Relaxed structures from a DFT study of one Sb atom on free-standing monolayer 1H-MoS2 with two neighbouring empty S columns

They can include metastable forms and reference structures, such as a clean host or a free molecule. Learned potentials proposed many of the starting structures, and made any amorphous part.

A slab (Mo27S50Sb, net moment 1 μB), relaxed in r2SCAN+rVV10:
78
Lattice="14.2758 8.2421 0 -14.2758 8.2421 0 0 0 17" pbc="T T F"
S 3.934 4.088 6.637
S 7.144 4.13 6.629
S 2.372 6.852 6.648
S 5.565 6.882 6.643
S -8.771 9.596 6.642
S -5.558 9.609 6.633
S -2.362 9.622 6.637
S 0.803 9.62 6.648
S -3.931 12.386 6.627
S -0.715 12.455 6.643
S -2.34 4.045 6.7
S 0.731 4.019 6.695
S -5.552 4.12 6.674
S -0.797 6.836 6.67
S -10.486 6.902 6.715
S -7.19 6.869 6.663
S -3.969 6.852 6.658
S 8.805 6.911 6.662
S -12.109 9.473 6.713
S 3.955 9.644 6.657
S 7.162 9.633 6.663
S 10.44 9.629 6.697
S 5.506 12.392 6.682
S 2.307 12.464 6.676
S -2.171 15.226 6.686
Mo -7.16 5.044 8.223
Mo -3.959 5.024 8.225
Mo 2.365 5.009 8.203
Mo 5.545 5.031 8.181
Mo -8.788 7.794 8.221
Mo -5.572 7.782 8.2
Mo -2.381 7.788 8.205
Mo 0.793 7.781 8.205
Mo 3.964 7.79 8.197
Mo 7.169 7.791 8.202
Mo 10.416 7.807 8.236
Mo -10.36 10.499 8.194
Mo -7.153 10.532 8.18
Mo -3.957 10.543 8.179
Mo 5.548 10.544 8.217
Mo 8.757 10.531 8.222
Mo -0.772 10.555 8.19
Mo 2.356 10.563 8.213
Mo -5.523 13.292 8.181
Mo -2.327 13.304 8.181
Mo 3.895 13.314 8.245
Mo 0.768 13.44 8.228
Mo 0.693 2.233 8.283
Mo -2.271 2.264 8.283
Mo -0.794 5.004 8.251
Mo -12.092 7.715 8.296
Mo -0.565 15.842 8.278
S 3.957 4.1 9.737
S 7.146 4.128 9.728
S 5.562 6.864 9.741
S 8.775 6.873 9.749
S -8.751 9.633 9.743
S -5.557 9.629 9.735
S -2.372 9.641 9.743
S -3.938 12.376 9.73
S -5.559 4.119 9.772
S -2.374 4.085 9.809
S 0.794 4.088 9.799
S -10.432 6.895 9.809
S -7.173 6.884 9.766
S -3.975 6.876 9.761
S -0.796 6.877 9.77
S 2.382 6.857 9.752
S -11.952 9.577 9.807
S 0.787 9.622 9.755
S 3.951 9.627 9.761
S 7.152 9.615 9.765
S 10.386 9.618 9.794
S -0.749 12.427 9.751
S 2.291 12.44 9.784
S 5.521 12.376 9.776
S -2.225 15.079 9.795
Sb -0.662 1.079 10.373

A slab (Mo27S50Sb, net moment 1 μB), relaxed in r2SCAN+rVV10:
78
Lattice="14.2758 8.2421 0 -14.2758 8.2421 0 0 0 17" pbc="T T F"
S -5.544 4.127 6.647
S 3.924 4.089 6.642
S -7.157 6.87 6.648
S 5.542 6.865 6.632
S 8.761 6.886 6.626
S -8.77 9.604 6.636
S -5.534 9.62 6.642
S 7.152 9.627 6.636
S 10.428 9.637 6.642
S -7.128 12.364 6.628
S 2.147 1.259 6.712
S -2.329 4.007 6.675
S 0.733 3.951 6.715
S -3.947 6.845 6.657
S -0.792 6.813 6.681
S 2.353 6.821 6.662
S -10.431 6.865 6.695
S 12.101 6.991 6.686
S -2.353 9.627 6.663
S 0.791 9.615 6.673
S 3.948 9.62 6.657
S -3.889 12.412 6.662
S 2.333 12.434 6.7
S 5.521 12.375 6.669
S -0.718 12.469 6.696
Mo -2.253 2.186 8.228
Mo 3.911 2.261 8.194
Mo -7.142 5.037 8.204
Mo -3.951 5 8.212
Mo -0.798 4.957 8.244
Mo 2.354 4.975 8.221
Mo 5.544 5.022 8.179
Mo 8.749 5.055 8.18
Mo -8.756 7.785 8.203
Mo -5.548 7.779 8.197
Mo -2.372 7.774 8.217
Mo 0.788 7.76 8.222
Mo 3.953 7.767 8.199
Mo 7.151 7.784 8.179
Mo 10.357 7.817 8.181
Mo -7.147 10.528 8.181
Mo 2.37 10.543 8.225
Mo 5.553 10.527 8.205
Mo 8.754 10.537 8.19
Mo -3.944 10.555 8.202
Mo -0.777 10.56 8.222
Mo -2.308 13.358 8.235
Mo 0.633 2.154 8.295
Mo -11.996 7.724 8.283
Mo 13.438 8.072 8.278
Mo 3.936 13.294 8.251
Mo 0.825 13.385 8.282
S 3.966 4.087 9.742
S 5.56 6.855 9.734
S 8.748 6.885 9.729
S -8.747 9.618 9.737
S -5.551 9.626 9.74
S 7.162 9.609 9.742
S -7.128 12.366 9.727
S -3.937 12.404 9.749
S 2.316 1.343 9.806
S -2.358 4.006 9.784
S 0.755 4.001 9.809
S -5.55 4.112 9.755
S -3.964 6.849 9.76
S -0.799 6.835 9.775
S 2.374 6.829 9.765
S -10.339 6.884 9.799
S -7.147 6.876 9.751
S 11.945 7.018 9.794
S -2.373 9.628 9.764
S 0.787 9.61 9.772
S 3.966 9.602 9.761
S 10.387 9.621 9.751
S -0.754 12.427 9.794
S 2.351 12.385 9.809
S 5.557 12.355 9.77
Sb 0.604 15.368 10.374
